Relaxed point defects in TeO3 (R-3c)

Each is one defect in a periodic cell, named by the atoms that it adds and removes. Nearby atoms may have rearranged, and its site needn't be the most stable one. Unless it was free, the lattice is the bulk crystal's, which may come from another functional.

O in place of one Te atom (O49Te15, charge -4), loosely relaxed in r2SCAN:
64
Lattice="-4.9447 -8.5644 0 -9.8894 0 0 -4.9447 -2.8548 -8.7186" pbc="T T T"
O -10.475 -11.182 -8.165
O -10.79 -7.36 -7.676
O -10.907 -10.094 -7.579
O -15.486 -9.993 -7.621
O -13.255 -8.459 -7.623
O -8.267 -8.381 -7.598
O -15.704 -7.254 -7.619
O -12.947 -5.779 -7.609
O -8.042 -5.689 -7.629
O -10.646 -4.18 -7.62
O -13.08 -2.959 -7.614
O -8.31 -2.974 -7.642
O -5.759 -3.975 -7.428
Te -12.335 -4.209 -6.609
Te -14.82 -8.568 -6.548
Te -9.858 -8.587 -6.503
Te -7.431 -4.25 -6.519
O -8.935 -9.934 -5.479
O -13.92 -9.846 -5.46
O -16.386 -8.716 -5.486
O -14.163 -7.146 -5.47
O -9.278 -7.103 -5.468
O -11.433 -5.527 -5.482
O -6.496 -5.542 -5.462
O -13.906 -4.437 -5.458
O -11.455 -8.689 -5.385
O -8.975 -4.433 -5.426
O -6.776 -2.818 -5.422
O -11.607 -2.907 -5.33
Te -14.798 -5.692 -4.373
Te -12.32 -1.453 -4.357
Te -12.373 -9.971 -4.316
Te -9.939 -5.687 -4.305
O -8.168 -8.521 -3.494
O -13.207 -5.814 -3.367
O -13.038 -8.564 -3.264
O -5.859 -6.951 -3.343
O -8.332 -5.892 -3.283
O -5.589 -4.263 -3.273
O -8.296 -2.761 -3.343
O -10.767 -1.558 -3.3
O -5.823 -1.568 -3.268
O -10.866 -6.965 -3.243
O -10.502 -4.231 -3.212
O -3.361 -2.722 -3.246
Te -7.428 -7.226 -2.205
Te -4.929 -2.853 -2.179
Te -12.476 -7.11 -2.085
Te -9.812 -2.759 -2.092
O -6.685 -8.565 -1.327
O -11.434 -8.439 -1.115
O -9.072 -7.25 -1.122
O -13.944 -7.12 -1.095
O -6.775 -5.739 -1.114
O -11.618 -5.649 -1.099
O -8.964 -4.237 -1.113
O -4.034 -4.129 -1.074
O -11.465 -2.981 -1.069
O -6.49 -3.012 -1.1
O -9.157 -1.481 -1.06
O -4.265 -1.425 -1.116
Te -9.894 -8.557 -0.029
Te -12.326 -4.273 -0.014
Te -7.42 -4.318 -0.03

O in place of one Te atom (O49Te15, charge +3, atomic moments summing to 0.9 μB), loosely relaxed in r2SCAN:
64
Lattice="-4.9447 -8.5644 0 -9.8894 0 0 -4.9447 -2.8548 -8.7186" pbc="T T T"
Te -17.297 -7.165 -8.702
Te -12.341 -7.148 -8.713
O -5.031 -2.902 -7.872
O -8.327 -8.523 -7.668
O -10.744 -7.421 -7.679
O -13.011 -5.673 -7.695
O -8.024 -5.669 -7.667
O -8.243 -3.01 -7.661
O -15.454 -10.018 -7.63
O -13.25 -8.432 -7.641
O -15.745 -7.307 -7.622
O -10.764 -4.153 -7.64
O -5.673 -4.052 -7.564
O -13.165 -2.889 -7.536
O -10.664 -10.308 -7.422
Te -14.809 -8.588 -6.537
Te -9.835 -8.611 -6.51
Te -12.325 -4.295 -6.536
Te -7.5 -4.284 -6.465
O -11.437 -8.738 -5.477
O -9.147 -7.162 -5.499
O -14.157 -7.142 -5.468
O -11.476 -5.688 -5.531
O -6.507 -5.575 -5.501
O -13.92 -4.412 -5.482
O -13.902 -9.885 -5.44
O -8.981 -9.9 -5.413
O -16.381 -8.749 -5.446
O -9.078 -4.412 -5.443
O -11.621 -2.923 -5.377
O -6.785 -2.937 -5.337
Te -9.928 -5.799 -4.451
Te -14.812 -5.698 -4.398
Te -12.326 -1.467 -4.359
Te -7.407 -1.431 -4.343
O -5.887 -6.973 -3.358
O -13.028 -8.564 -3.271
O -8.041 -8.581 -3.262
O -10.729 -7.094 -3.315
O -13.234 -5.859 -3.294
O -8.379 -5.779 -3.327
O -10.687 -4.444 -3.325
O -5.575 -4.305 -3.266
O -3.341 -2.724 -3.251
O -5.856 -1.577 -3.254
O -10.729 -1.616 -3.24
O -8.316 -2.683 -3.127
Te -7.46 -7.051 -2.294
Te -9.967 -3.086 -2.312
Te -12.291 -7.14 -2.245
Te -4.925 -2.872 -2.18
O -14.829 -8.444 -1.531
O -6.227 -8.362 -1.205
O -14.136 -7.268 -1.197
O -11.488 -8.418 -1.083
O -8.904 -7.308 -1.086
O -11.711 -5.757 -1.082
O -6.769 -5.719 -1.13
O -3.994 -4.154 -1.093
O -9.02 -4.128 -1.063
O -11.4 -2.974 -1.077
O -6.48 -3.024 -1.074
O -4.269 -1.426 -1.111
Te -4.927 -0.016 -0.015

O in place of one Te atom (O49Te15, charge +1, atomic moments summing to 0.9 μB), loosely relaxed in r2SCAN:
64
Lattice="-4.9447 -8.5644 0 -9.8894 0 0 -4.9447 -2.8548 -8.7186" pbc="T T T"
Te -7.424 -7.156 -8.709
O -10.666 -11.113 -8.149
O -13.019 -5.663 -7.758
O -15.469 -10.009 -7.656
O -8.377 -8.499 -7.709
O -13.281 -8.402 -7.67
O -10.79 -7.308 -7.668
O -8.048 -5.683 -7.659
O -10.701 -4.188 -7.658
O -13.136 -2.882 -7.695
O -15.764 -7.284 -7.618
O -8.3 -2.986 -7.614
O -5.767 -3.806 -7.468
O -11.079 -10.029 -7.392
Te -14.825 -8.586 -6.562
Te -9.915 -8.601 -6.555
Te -12.304 -4.306 -6.614
Te -7.447 -4.266 -6.502
O -13.912 -9.872 -5.47
O -9.005 -9.936 -5.535
O -16.397 -8.729 -5.475
O -14.149 -7.155 -5.483
O -9.173 -7.175 -5.538
O -11.448 -5.638 -5.521
O -6.457 -5.562 -5.526
O -13.86 -4.453 -5.483
O -11.678 -2.871 -5.5
O -11.453 -8.644 -5.397
O -9.011 -4.44 -5.432
O -6.824 -2.917 -5.294
Te -12.363 -9.964 -4.351
Te -9.885 -5.809 -4.434
Te -14.795 -5.722 -4.386
Te -12.386 -1.451 -4.424
O -8.123 -8.566 -3.398
O -10.655 -4.404 -3.357
O -13.034 -8.591 -3.251
O -10.761 -7.058 -3.312
O -5.836 -6.989 -3.311
O -8.338 -5.863 -3.313
O -5.559 -4.295 -3.291
O -3.341 -2.738 -3.298
O -10.765 -1.612 -3.314
O -5.834 -1.576 -3.29
O -13.273 -5.898 -3.214
O -8.339 -2.654 -3.137
Te -9.989 -3.035 -2.326
Te -12.285 -7.179 -2.183
Te -7.419 -7.176 -2.231
Te -4.92 -2.855 -2.207
O -6.588 -8.585 -1.308
O -11.305 -8.464 -1.182
O -8.976 -7.255 -1.107
O -11.669 -5.709 -1.093
O -6.752 -5.739 -1.123
O -9.036 -4.106 -1.089
O -4.001 -4.147 -1.119
O -6.492 -3.018 -1.127
O -11.411 -2.948 -1.075
O -4.219 -1.452 -1.118
O -13.817 -7.721 -0.945
O -8.645 -0.368 -0.378
Te -7.401 -4.302 -0.048
Te -4.881 -0.014 -0.026

O in place of one Te atom (O49Te15, charge +5, atomic moments summing to 2.6 μB), loosely relaxed in r2SCAN:
64
Lattice="-4.9447 -8.5644 0 -9.8894 0 0 -4.9447 -2.8548 -8.7186" pbc="T T T"
O -13.039 -5.64 -7.752
O -15.438 -10.021 -7.661
O -8.375 -8.53 -7.703
O -10.764 -7.359 -7.68
O -8.065 -5.688 -7.675
O -8.275 -3.026 -7.668
O -13.241 -8.414 -7.641
O -15.764 -7.313 -7.636
O -10.736 -4.214 -7.649
O -5.735 -3.956 -7.605
O -10.849 -10.282 -7.516
O -5.117 -2.793 -7.534
O -12.713 -2.698 -7.363
Te -14.816 -8.586 -6.56
Te -9.853 -8.528 -6.498
Te -12.247 -4.454 -6.513
Te -7.563 -4.309 -6.469
O -6.477 -5.567 -5.554
O -13.914 -9.872 -5.452
O -8.992 -9.913 -5.493
O -16.409 -8.755 -5.482
O -11.446 -8.722 -5.473
O -9.092 -7.155 -5.462
O -14.156 -7.14 -5.484
O -11.449 -5.804 -5.484
O -13.857 -4.419 -5.506
O -11.618 -2.908 -5.466
O -9.124 -4.418 -5.437
O -6.804 -2.928 -5.393
Te -9.889 -5.811 -4.396
Te -14.802 -5.708 -4.412
Te -12.351 -1.43 -4.358
Te -7.428 -1.436 -4.347
O -5.88 -7.012 -3.352
O -10.719 -4.433 -3.362
O -10.671 -7.126 -3.28
O -13.235 -5.871 -3.28
O -8.334 -5.735 -3.312
O -5.577 -4.31 -3.312
O -3.346 -2.723 -3.295
O -10.736 -1.624 -3.28
O -5.861 -1.581 -3.281
O -13.051 -8.569 -3.245
O -8.048 -8.58 -3.226
O -8.33 -2.702 -3.153
Te -12.254 -7.145 -2.262
Te -7.458 -7.036 -2.289
Te -9.98 -3.087 -2.324
Te -4.935 -2.877 -2.209
O -6.176 -8.484 -1.19
O -14.757 -8.443 -1.217
O -14.241 -7.207 -1.229
O -8.892 -7.301 -1.08
O -11.704 -5.766 -1.088
O -6.726 -5.756 -1.103
O -9.036 -4.159 -1.085
O -4.002 -4.16 -1.129
O -11.41 -2.964 -1.081
O -6.501 -3.039 -1.116
O -4.279 -1.431 -1.138
O -11.533 -8.439 -1.049
Te -12.368 -4.311 -0.003
Te -7.411 -4.301 -0.034
Te -4.922 -0.031 -0.032

O in place of one Te atom (O49Te15, charge -1, atomic moments summing to 2.5 μB), loosely relaxed in r2SCAN:
64
Lattice="-4.9447 -8.5644 0 -9.8894 0 0 -4.9447 -2.8548 -8.7186" pbc="T T T"
O -5.312 -2.668 -7.988
O -13.043 -2.96 -7.653
O -8.284 -2.983 -7.663
O -15.47 -9.996 -7.645
O -13.264 -8.431 -7.645
O -8.352 -8.445 -7.636
O -10.783 -7.362 -7.648
O -15.751 -7.284 -7.637
O -12.964 -5.726 -7.639
O -8.047 -5.683 -7.633
O -10.669 -4.169 -7.62
O -10.851 -10.109 -7.462
O -5.747 -3.937 -7.452
Te -14.827 -8.569 -6.557
Te -12.315 -4.229 -6.581
Te -9.876 -8.566 -6.484
Te -7.465 -4.247 -6.505
O -13.917 -9.852 -5.474
O -8.981 -9.902 -5.475
O -16.403 -8.718 -5.49
O -14.173 -7.133 -5.487
O -9.235 -7.117 -5.451
O -11.442 -5.557 -5.476
O -6.487 -5.539 -5.504
O -13.898 -4.411 -5.473
O -11.454 -8.682 -5.404
O -9.006 -4.417 -5.424
O -6.783 -2.858 -5.387
O -11.616 -2.886 -5.347
Te -14.798 -5.681 -4.397
Te -12.339 -1.437 -4.371
Te -9.927 -5.703 -4.328
Te -7.435 -1.423 -4.335
O -8.118 -8.543 -3.384
O -5.855 -6.955 -3.354
O -13.054 -8.568 -3.292
O -8.333 -5.855 -3.278
O -13.232 -5.828 -3.336
O -5.591 -4.269 -3.285
O -8.328 -2.738 -3.298
O -3.369 -2.713 -3.275
O -5.849 -1.561 -3.27
O -10.779 -1.544 -3.28
O -10.832 -6.981 -3.248
O -10.55 -4.279 -3.223
Te -7.393 -7.16 -2.224
Te -12.437 -7.147 -2.159
Te -9.887 -2.813 -2.169
Te -4.937 -2.847 -2.192
O -6.492 -8.467 -1.255
O -11.424 -8.43 -1.133
O -13.982 -7.316 -1.137
O -8.967 -7.293 -1.112
O -11.734 -5.725 -1.065
O -6.768 -5.708 -1.111
O -8.983 -4.104 -1.076
O -4.044 -4.137 -1.09
O -11.467 -2.997 -1.078
O -6.49 -2.999 -1.093
O -9.249 -1.375 -1.098
O -4.251 -1.427 -1.121
Te -9.883 -8.568 -0.034
Te -7.41 -4.289 -0.014
Te -2.481 -4.282 -0.005

O in place of one Te atom (O49Te15, charge -3, atomic moments summing to 0.9 μB), loosely relaxed in r2SCAN:
64
Lattice="-4.9447 -8.5644 0 -9.8894 0 0 -4.9447 -2.8548 -8.7186" pbc="T T T"
O -10.368 -11.17 -8.189
O -10.775 -7.378 -7.66
O -8.321 -2.969 -7.654
O -10.841 -10.056 -7.585
O -15.492 -9.994 -7.625
O -13.255 -8.461 -7.616
O -8.302 -8.412 -7.602
O -15.727 -7.269 -7.613
O -12.951 -5.786 -7.599
O -8.049 -5.694 -7.624
O -10.668 -4.176 -7.622
O -13.09 -2.961 -7.631
O -5.788 -3.952 -7.527
Te -12.344 -4.218 -6.609
Te -14.827 -8.573 -6.544
Te -9.852 -8.568 -6.489
Te -7.446 -4.236 -6.527
O -13.925 -9.852 -5.46
O -8.959 -9.903 -5.471
O -16.403 -8.716 -5.479
O -14.175 -7.15 -5.467
O -11.431 -5.527 -5.489
O -6.486 -5.53 -5.492
O -13.926 -4.43 -5.484
O -11.438 -8.703 -5.417
O -9.262 -7.108 -5.439
O -8.979 -4.425 -5.427
O -6.765 -2.811 -5.447
O -11.623 -2.902 -5.344
Te -14.801 -5.689 -4.381
Te -12.313 -1.457 -4.352
Te -9.943 -5.673 -4.3
Te -7.432 -1.42 -4.323
O -8.122 -8.556 -3.391
O -13.211 -5.813 -3.376
O -13.033 -8.566 -3.286
O -5.867 -6.955 -3.342
O -8.325 -5.886 -3.289
O -5.602 -4.266 -3.277
O -8.3 -2.767 -3.342
O -3.377 -2.73 -3.273
O -5.829 -1.57 -3.27
O -10.785 -1.545 -3.267
O -10.869 -6.959 -3.242
O -10.508 -4.223 -3.206
Te -7.412 -7.185 -2.194
Te -4.933 -2.856 -2.181
Te -12.484 -7.117 -2.098
Te -9.814 -2.762 -2.083
O -6.63 -8.531 -1.238
O -11.433 -8.44 -1.126
O -9.043 -7.259 -1.124
O -13.96 -7.135 -1.113
O -11.637 -5.666 -1.089
O -6.752 -5.744 -1.09
O -8.957 -4.242 -1.11
O -4.038 -4.142 -1.085
O -11.468 -2.99 -1.061
O -6.485 -3.022 -1.084
O -9.16 -1.482 -1.051
O -4.261 -1.429 -1.115
Te -9.905 -8.56 -0.032
Te -12.34 -4.28 -0.014
Te -7.422 -4.319 -0.014

Te in place of one O atom (O47Te17, charge +2), loosely relaxed in r2SCAN:
64
Lattice="-4.9447 -8.5644 0 -9.8894 0 0 -4.9447 -2.8548 -8.7186" pbc="T T T"
O -10.654 -9.958 -7.681
O -15.712 -7.18 -7.75
O -5.847 -4.174 -7.707
O -13.375 -2.95 -7.664
O -13.316 -8.406 -7.649
O -8.318 -8.407 -7.618
O -10.837 -7.247 -7.626
O -13.108 -5.726 -7.644
O -8.076 -5.673 -7.648
O -10.684 -3.998 -7.588
O -15.418 -10.072 -7.458
O -8.475 -3.006 -7.361
Te -9.932 -8.562 -6.574
Te -14.859 -8.326 -6.549
Te -7.247 -4.381 -6.523
Te -12.652 -4.327 -6.467
Te -10.026 -2.907 -5.939
O -13.887 -9.754 -5.471
O -9.114 -9.822 -5.472
O -16.348 -8.546 -5.486
O -11.516 -8.666 -5.448
O -9.213 -7.172 -5.439
O -14.088 -7.045 -5.413
O -6.566 -5.721 -5.401
O -11.392 -5.642 -5.415
O -8.895 -4.53 -5.444
O -14.244 -4.412 -5.419
O -6.746 -2.875 -5.438
Te -2.535 -1.443 -4.373
Te -12.274 -9.959 -4.304
Te -9.955 -5.867 -4.283
Te -5.011 -5.731 -4.257
O -10.508 -4.224 -3.406
O -8.355 -2.705 -3.381
O -13.058 -8.561 -3.257
O -8.108 -8.569 -3.272
O -8.347 -5.875 -3.254
O -13.267 -5.797 -3.271
O -3.468 -2.791 -3.264
O -5.834 -7.079 -3.23
O -5.754 -4.347 -3.187
O -10.74 -1.535 -3.23
O -5.83 -1.548 -3.199
O -10.795 -7.098 -3.137
Te -7.42 -7.153 -2.189
Te -12.437 -7.121 -2.171
Te -4.969 -2.928 -2.173
Te -9.904 -2.816 -2.168
O -8.977 -4.14 -1.154
O -11.524 -3.027 -1.162
O -14.019 -7.208 -1.141
O -9 -7.221 -1.064
O -11.71 -5.743 -1.065
O -6.783 -5.723 -1.09
O -4.223 -1.454 -1.131
O -9.229 -1.415 -1.064
O -11.573 -8.435 -1.045
O -6.616 -8.448 -1.044
O -4.118 -4.195 -1.035
O -6.523 -2.937 -1.046
Te -9.915 -8.592 -0.217
Te -4.983 -8.51 -0.043
Te -7.436 -4.275 -0.026
Te -2.516 -4.278 -0.029

Te in place of one O atom (O47Te17, charge +4), loosely relaxed in r2SCAN:
64
Lattice="-4.9447 -8.5644 0 -9.8894 0 0 -4.9447 -2.8548 -8.7186" pbc="T T T"
Te -7.49 -7.144 -8.717
O -15.733 -7.17 -7.761
O -13.195 -5.848 -7.771
O -10.667 -9.957 -7.704
O -13.31 -8.478 -7.683
O -10.865 -7.2 -7.665
O -5.792 -4.151 -7.669
O -8.333 -8.453 -7.606
O -8.096 -5.693 -7.621
O -13.269 -2.987 -7.585
O -15.485 -10.027 -7.494
O -10.839 -4.08 -7.46
O -8.432 -3.003 -7.465
Te -12.516 -4.517 -6.714
Te -9.978 -8.527 -6.647
Te -14.899 -8.392 -6.611
Te -7.323 -4.297 -6.585
O -9.31 -9.828 -5.472
O -16.326 -8.623 -5.458
O -11.536 -8.544 -5.511
O -9.233 -7.144 -5.535
O -14.109 -7.049 -5.501
O -6.475 -5.573 -5.478
O -6.753 -2.815 -5.462
O -13.845 -9.719 -5.432
O -11.495 -5.459 -5.389
O -8.927 -4.502 -5.401
O -13.897 -4.365 -5.435
Te -10.012 -2.754 -4.95
Te -7.712 -9.995 -4.472
Te -12.182 -9.872 -4.357
Te -9.895 -5.88 -4.339
Te -4.95 -5.712 -4.313
O -8.475 -2.685 -3.526
O -10.47 -4.184 -3.43
O -8.165 -8.587 -3.307
O -5.84 -7.053 -3.291
O -8.328 -5.905 -3.284
O -5.666 -4.283 -3.279
O -10.685 -1.693 -3.303
O -13.024 -8.572 -3.241
O -10.806 -7.054 -3.227
O -13.263 -5.833 -3.247
O -3.47 -2.723 -3.186
O -5.845 -1.52 -3.164
Te -7.411 -7.219 -2.217
Te -12.397 -7.127 -2.142
Te -4.986 -2.901 -2.117
Te -9.918 -2.825 -1.962
O -6.724 -5.782 -1.151
O -9.011 -4.26 -1.202
O -6.51 -8.524 -1.141
O -8.964 -7.3 -1.082
O -13.967 -7.234 -1.073
O -11.701 -5.685 -1.098
O -11.562 -2.97 -1.117
O -6.634 -3.025 -1.139
O -11.511 -8.408 -1.027
O -4.134 -4.204 -1.021
O -4.352 -1.472 -0.982
O -9.135 -1.408 -1.038
Te -7.437 -4.409 -0.096
Te -9.914 -8.54 -0.005
Te -4.962 -8.51 -0.006

Te in place of one O atom (O47Te17, charge +6), loosely relaxed in r2SCAN:
64
Lattice="-4.9447 -8.5644 0 -9.8894 0 0 -4.9447 -2.8548 -8.7186" pbc="T T T"
O -13.221 -5.832 -7.773
O -13.269 -8.439 -7.669
O -8.293 -8.444 -7.653
O -15.738 -7.175 -7.7
O -5.767 -4.19 -7.7
O -10.575 -10.021 -7.625
O -10.821 -7.214 -7.626
O -8.065 -5.691 -7.646
O -13.236 -3.051 -7.644
O -15.462 -10.061 -7.415
O -10.828 -4.04 -7.395
O -8.543 -3.038 -7.287
Te -12.541 -4.542 -6.681
Te -9.882 -8.555 -6.634
Te -14.849 -8.383 -6.613
Te -7.237 -4.363 -6.575
O -8.982 -9.899 -5.485
O -13.827 -9.696 -5.475
O -16.429 -8.76 -5.481
O -11.402 -8.641 -5.465
O -9.181 -7.183 -5.464
O -14.13 -7.096 -5.437
O -6.457 -5.624 -5.438
O -11.483 -5.515 -5.413
O -8.884 -4.578 -5.418
O -13.92 -4.379 -5.418
Te -9.879 -2.852 -5.415
O -6.758 -2.854 -5.448
Te -12.175 -9.903 -4.329
Te -9.901 -5.896 -4.291
Te -4.938 -5.718 -4.268
Te -7.604 -9.731 -4.222
O -8.547 -2.667 -3.613
O -10.509 -4.202 -3.49
O -10.827 -1.675 -3.507
O -13.006 -8.581 -3.254
O -5.878 -7.057 -3.274
O -5.626 -4.248 -3.277
O -3.346 -2.657 -3.256
O -10.79 -7.095 -3.197
O -13.239 -5.832 -3.247
O -8.327 -5.835 -3.228
O -5.768 -1.517 -3.197
O -8.277 -8.441 -3.127
Te -12.391 -7.134 -2.142
Te -7.397 -7.084 -2.106
Te -9.928 -2.883 -2.118
Te -4.938 -2.872 -2.137
O -8.962 -4.212 -1.212
O -9.215 -1.407 -1.192
O -6.554 -8.462 -1.078
O -13.963 -7.241 -1.088
O -11.66 -5.708 -1.09
O -6.63 -5.71 -1.089
O -4.072 -4.181 -1.095
O -11.519 -2.977 -1.145
O -6.56 -2.96 -1.106
O -11.513 -8.44 -1.033
O -8.96 -7.213 -0.967
O -4.273 -1.449 -0.986
Te -7.397 -4.337 -0.072
Te -14.827 -8.545 -0.04
Te -9.926 -8.537 -0.047
Te -2.504 -4.285 -0.035

Te in place of one O atom (O47Te17, charge +3, atomic moments summing to 0.8 μB), loosely relaxed in r2SCAN:
64
Lattice="-4.9447 -8.5644 0 -9.8894 0 0 -4.9447 -2.8548 -8.7186" pbc="T T T"
Te -12.372 -7.093 -8.714
O -10.638 -9.969 -7.662
O -15.729 -7.199 -7.717
O -8.074 -5.682 -7.655
O -5.841 -4.18 -7.722
O -13.367 -2.96 -7.694
O -13.296 -8.39 -7.634
O -8.318 -8.42 -7.629
O -10.818 -7.233 -7.616
O -13.106 -5.698 -7.618
O -10.681 -4.014 -7.589
O -15.417 -10.085 -7.467
O -8.476 -3.014 -7.37
Te -9.919 -8.562 -6.583
Te -14.849 -8.358 -6.553
Te -7.237 -4.392 -6.533
Te -12.657 -4.288 -6.449
Te -10.012 -2.933 -5.945
O -9.058 -9.86 -5.475
O -13.878 -9.766 -5.483
O -16.376 -8.662 -5.494
O -8.891 -4.537 -5.451
O -11.476 -8.687 -5.439
O -9.199 -7.191 -5.426
O -14.124 -7.082 -5.393
O -6.572 -5.729 -5.4
O -11.381 -5.617 -5.436
O -14.251 -4.424 -5.423
O -6.747 -2.883 -5.444
Te -12.271 -9.97 -4.307
Te -7.524 -9.9 -4.283
Te -9.956 -5.87 -4.289
Te -5.018 -5.739 -4.255
O -10.521 -4.232 -3.405
O -8.384 -2.71 -3.403
O -13.051 -8.572 -3.267
O -13.269 -5.807 -3.283
O -3.432 -2.776 -3.275
O -10.776 -1.571 -3.305
O -8.166 -8.506 -3.217
O -5.871 -7.075 -3.233
O -8.359 -5.84 -3.238
O -5.74 -4.334 -3.191
O -5.812 -1.556 -3.214
O -10.798 -7.099 -3.149
Te -12.436 -7.126 -2.177
Te -4.968 -2.922 -2.171
Te -9.907 -2.846 -2.171
Te -7.43 -7.088 -2.144
O -14.022 -7.208 -1.152
O -11.517 -3.023 -1.16
O -11.567 -8.444 -1.057
O -11.707 -5.744 -1.072
O -6.764 -5.684 -1.063
O -4.104 -4.191 -1.06
O -8.974 -4.131 -1.124
O -9.258 -1.4 -1.125
O -4.21 -1.448 -1.137
O -6.624 -8.427 -1.049
O -9.008 -7.198 -1.03
O -6.521 -2.918 -1.044
Te -9.919 -8.594 -0.215
Te -4.987 -8.511 -0.056
Te -2.511 -4.286 -0.034

Te in place of one O atom (O47Te17, charge +5, atomic moments summing to 0.8 μB), loosely relaxed in r2SCAN:
64
Lattice="-4.9447 -8.5644 0 -9.8894 0 0 -4.9447 -2.8548 -8.7186" pbc="T T T"
O -13.189 -5.847 -7.765
O -10.629 -9.975 -7.68
O -13.267 -8.47 -7.671
O -15.731 -7.182 -7.723
O -5.765 -4.161 -7.68
O -8.304 -8.461 -7.626
O -10.826 -7.198 -7.648
O -8.08 -5.698 -7.627
O -13.236 -3.004 -7.61
O -15.476 -10.035 -7.484
O -10.813 -4.08 -7.458
O -8.429 -3.007 -7.444
Te -12.496 -4.52 -6.715
Te -9.928 -8.541 -6.649
Te -14.864 -8.418 -6.625
Te -7.291 -4.306 -6.599
O -9.171 -9.862 -5.491
O -11.467 -8.578 -5.496
O -9.186 -7.169 -5.514
O -14.125 -7.091 -5.48
O -6.464 -5.574 -5.471
O -6.744 -2.826 -5.455
O -13.839 -9.736 -5.442
O -16.354 -8.686 -5.446
O -11.469 -5.467 -5.388
O -8.909 -4.51 -5.405
O -13.879 -4.377 -5.439
Te -9.982 -2.804 -5.005
Te -12.163 -9.883 -4.355
Te -7.661 -9.866 -4.356
Te -9.876 -5.9 -4.332
Te -4.934 -5.714 -4.311
O -8.501 -2.676 -3.54
O -10.461 -4.182 -3.443
O -10.732 -1.7 -3.362
O -5.851 -7.048 -3.293
O -8.315 -5.869 -3.263
O -13.244 -5.845 -3.258
O -5.628 -4.264 -3.288
O -13 -8.583 -3.247
O -8.207 -8.517 -3.229
O -10.783 -7.068 -3.219
O -3.388 -2.704 -3.212
O -5.794 -1.523 -3.19
Te -7.39 -7.153 -2.163
Te -12.378 -7.131 -2.143
Te -4.954 -2.89 -2.129
Te -9.91 -2.848 -1.978
O -8.984 -4.254 -1.187
O -6.502 -8.5 -1.13
O -13.951 -7.237 -1.081
O -11.674 -5.682 -1.107
O -6.666 -5.743 -1.127
O -4.096 -4.196 -1.057
O -11.539 -2.965 -1.107
O -6.597 -3.002 -1.134
O -9.139 -1.406 -1.086
O -11.485 -8.417 -1.035
O -8.946 -7.261 -1.04
O -4.305 -1.465 -1
Te -7.402 -4.379 -0.078
Te -9.894 -8.544 -0.013
Te -4.937 -8.518 -0.014
Te -2.523 -4.293 -0.006
